Relaxed structures: Na2AgCl3

In Na2AgCl3, a fraction x of the Cl atoms was replaced by Br. Every composition used one cell of 12 atoms with 6 of these sites, and the atoms and the lattice relaxed.

Na2AgCl3 (I4/mmm), relaxed in r2SCAN (our DFT code):
{"group": "I4/mmm", "cell": {"a": 3.947, "c": 16.753}, "sites": [["Ag", "2a", 0, 0, 0], ["Cl", "2b", 0, 0, 0.5], ["Cl", "4e", 0, 0, 0.1663], ["Na", "4e", 0, 0, 0.3349]]}

Na4Ag2BrCl5 (Cmmm), relaxed in PBEsol (our DFT code):
{"group": "Cmmm", "cell": {"a": 5.567, "b": 16.889, "c": 5.565}, "sites": [["Ag", "2a", 0, 0, 0], ["Ag", "2c", 0, 0.5, 0.5], ["Br", "2b", 0, 0.5, 0], ["Cl", "2d", 0, 0, 0.5], ["Cl", "4i", 0, 0.1647, 0], ["Cl", "4j", 0, 0.3335, 0.5], ["Na", "4i", 0, 0.3291, 0], ["Na", "4j", 0, 0.1635, 0.5]]}

Na4Ag2BrCl5 (Cmmm), relaxed in mBEEF (VASP):
{"group": "Cmmm", "cell": {"a": 5.651, "b": 17.229, "c": 5.614}, "sites": [["Ag", "2a", 0, 0, 0], ["Ag", "2c", 0, 0.5, 0.5], ["Br", "2b", 0, 0.5, 0], ["Cl", "2d", 0, 0, 0.5], ["Cl", "4i", 0, 0.1687, 0], ["Cl", "4j", 0, 0.3298, 0.5], ["Na", "4i", 0, 0.3289, 0], ["Na", "4j", 0, 0.1665, 0.5]]}

Na4Ag2Br3Cl3 (Amm2), relaxed in PBEsol (our DFT code):
{"group": "Amm2", "cell": {"a": 5.692, "b": 5.694, "c": 17.024}, "sites": [["Ag", "2a", 0, 0, 0.9954], ["Ag", "2b", 0.5, 0, 0.5044], ["Br", "2a", 0, 0, 0.162], ["Br", "2a", 0, 0, 0.5024], ["Br", "2b", 0.5, 0, 0.3362], ["Cl", "2a", 0, 0, 0.8363], ["Cl", "2b", 0.5, 0, 0.6654], ["Cl", "2b", 0.5, 0, 0.9975], ["Na", "2a", 0, 0, 0.3349], ["Na", "2a", 0, 0, 0.6725], ["Na", "2b", 0.5, 0, 0.1571], ["Na", "2b", 0.5, 0, 0.8358]]}

Na4Ag2Br3Cl3 (Amm2), relaxed in AM05 (SIESTA):
{"group": "Amm2", "cell": {"a": 5.781, "b": 5.781, "c": 17.283}, "sites": [["Ag", "2a", 0, 0, 0.9953], ["Ag", "2b", 0.5, 0, 0.5044], ["Br", "2a", 0, 0, 0.1624], ["Br", "2a", 0, 0, 0.5025], ["Br", "2b", 0.5, 0, 0.3363], ["Cl", "2a", 0, 0, 0.836], ["Cl", "2b", 0.5, 0, 0.6653], ["Cl", "2b", 0.5, 0, 0.9975], ["Na", "2a", 0, 0, 0.3359], ["Na", "2a", 0, 0, 0.6715], ["Na", "2b", 0.5, 0, 0.1561], ["Na", "2b", 0.5, 0, 0.8368]]}

Na4Ag2Br5Cl (Cmmm), relaxed in PBEsol (our DFT code):
{"group": "Cmmm", "cell": {"a": 5.812, "b": 17.202, "c": 5.811}, "sites": [["Ag", "2a", 0, 0, 0], ["Ag", "2c", 0, 0.5, 0.5], ["Br", "2b", 0, 0.5, 0], ["Br", "4i", 0, 0.1616, 0], ["Br", "4j", 0, 0.337, 0.5], ["Cl", "2d", 0, 0, 0.5], ["Na", "4i", 0, 0.3339, 0], ["Na", "4j", 0, 0.1572, 0.5]]}

Na2AgBr3 (I4/mmm), relaxed in r2SCAN (our DFT code):
{"group": "I4/mmm", "cell": {"a": 4.158, "c": 17.66}, "sites": [["Ag", "2a", 0, 0, 0], ["Br", "2b", 0, 0, 0.5], ["Br", "4e", 0, 0, 0.1648], ["Na", "4e", 0, 0, 0.3348]]}

Na2AgBr3 (I4/mmm), relaxed in PBEsol (our DFT code):
{"group": "I4/mmm", "cell": {"a": 4.117, "c": 17.459}, "sites": [["Ag", "2a", 0, 0, 0], ["Br", "2b", 0, 0, 0.5], ["Br", "4e", 0, 0, 0.163], ["Na", "4e", 0, 0, 0.335]]}

Na2AgBr3 (I4/mmm), relaxed in AM05 (SIESTA):
{"group": "I4/mmm", "cell": {"a": 4.18, "c": 17.728}, "sites": [["Ag", "2a", 0, 0, 0], ["Br", "2b", 0, 0, 0.5], ["Br", "4e", 0, 0, 0.1632], ["Na", "4e", 0, 0, 0.3361]]}
